Relaxed structures: R-3 SbI3(0001) on R-3m Sb2Te2Se(0001)

1 cell of SbI3(0001) on 3 of Sb2Te2Se(0001), with [11-20] along [10-10]; the film is strained by −2.1% and −2.1% in the plane and +1.7% along its normal. The learned potential PET-MAD placed the film on the substrate, for up to three pairs of terminations. DFT then relaxed up to 6 Å on each side of the interface, with the rest of the substrate held and the rest of the film rigid, and the same atoms of each slab alone.

The interface (18 I, 24 Sb, 9 Se and 18 Te atoms), relaxed in r2SCAN+rVV10:
69
Lattice="0 7.273 0 -6.2986 -3.6365 0 0 0 61.44" pbc="T T F"
Te -4.194 -0.001 6.7
Te -6.294 3.635 6.7
Te -2.095 3.635 6.7
Sb -6.295 1.214 8.424
Sb -2.096 1.213 8.424
Sb -4.195 4.85 8.424
Se -6.293 -1.21 10.22
Se -4.193 2.427 10.22
Se -2.094 6.063 10.22
Sb -4.199 0 12.014
Sb 0 0 12.014
Sb -2.099 3.636 12.014
Te -4.199 -2.424 13.748
Te -2.099 1.212 13.748
Te 0 4.849 13.748
Te -2.099 -1.212 16.857
Te -4.199 2.424 16.857
Te 0 2.424 16.857
Sb -4.199 0 18.592
Sb 0 0 18.592
Sb -2.099 3.636 18.592
Se -4.199 -2.424 20.373
Se -2.099 1.212 20.373
Se 0 4.849 20.373
Sb -2.099 -1.212 22.154
Sb -4.199 2.424 22.154
Sb 0 2.424 22.154
Te -4.199 0 23.889
Te 0 0 23.889
Te -2.099 3.636 23.889
Te -4.199 -2.424 26.998
Te -2.099 1.212 26.998
Te 0 4.849 26.998
Sb -2.099 -1.212 28.732
Sb -4.199 2.424 28.732
Sb 0 2.424 28.732
Se -4.199 0.008 30.516
Se -0.008 -0.004 30.516
Se -2.093 3.632 30.516
Sb -4.202 -2.425 32.298
Sb -2.102 1.212 32.303
Sb -0.002 4.849 32.303
Te -6.289 -1.217 34.024
Te -4.2 2.435 34.025
Te -2.109 6.055 34.024
I -6.276 -3.618 37.295
I -4.188 -0.016 37.293
I -2.118 3.646 37.294
Sb -6.294 1.216 39.098
Sb -2.094 1.215 39.073
I -6.287 -1.204 40.889
I -4.202 2.43 40.886
I -2.091 6.059 40.889
I -6.277 -3.618 44.251
I -4.193 0.002 44.255
I -2.096 3.659 44.26
Sb -4.189 -2.409 46.03
Sb -2.087 1.221 46.093
I -2.092 -1.186 47.872
I -4.178 2.429 47.865
I -0.001 2.43 47.87
I -4.183 0.027 51.22
I -0.001 0.009 51.218
I -2.08 3.644 51.215
Sb -4.184 -2.412 53.027
Sb -6.286 1.226 52.995
I -2.095 -1.185 54.8
I -4.174 2.438 54.803
I 0 2.424 54.797

The strained slab of R-3 SbI3(0001) alone (18 I and 6 Sb atoms), relaxed in r2SCAN+rVV10:
24
Lattice="0 7.273 0 -6.2986 -3.6365 0 0 0 30.72" pbc="T T F"
I -6.269 -3.603 6.626
I -4.169 0.006 6.628
I -2.096 3.653 6.62
Sb -6.28 1.228 8.423
Sb -2.079 1.235 8.404
I -6.263 -1.19 10.209
I -4.194 2.453 10.206
I -2.085 6.066 10.204
I -6.272 -3.611 13.548
I -4.187 0.009 13.552
I -2.09 3.666 13.557
Sb -4.184 -2.402 15.326
Sb -2.081 1.228 15.39
I -6.294 -1.199 17.167
I -2.087 -1.179 17.169
I -4.172 2.437 17.162
I -6.294 -3.621 20.515
I -4.177 0.034 20.517
I -2.074 3.651 20.512
Sb -4.178 -2.404 22.324
Sb -6.28 1.234 22.292
I -6.293 -1.205 24.094
I -2.089 -1.177 24.097
I -4.168 2.446 24.099
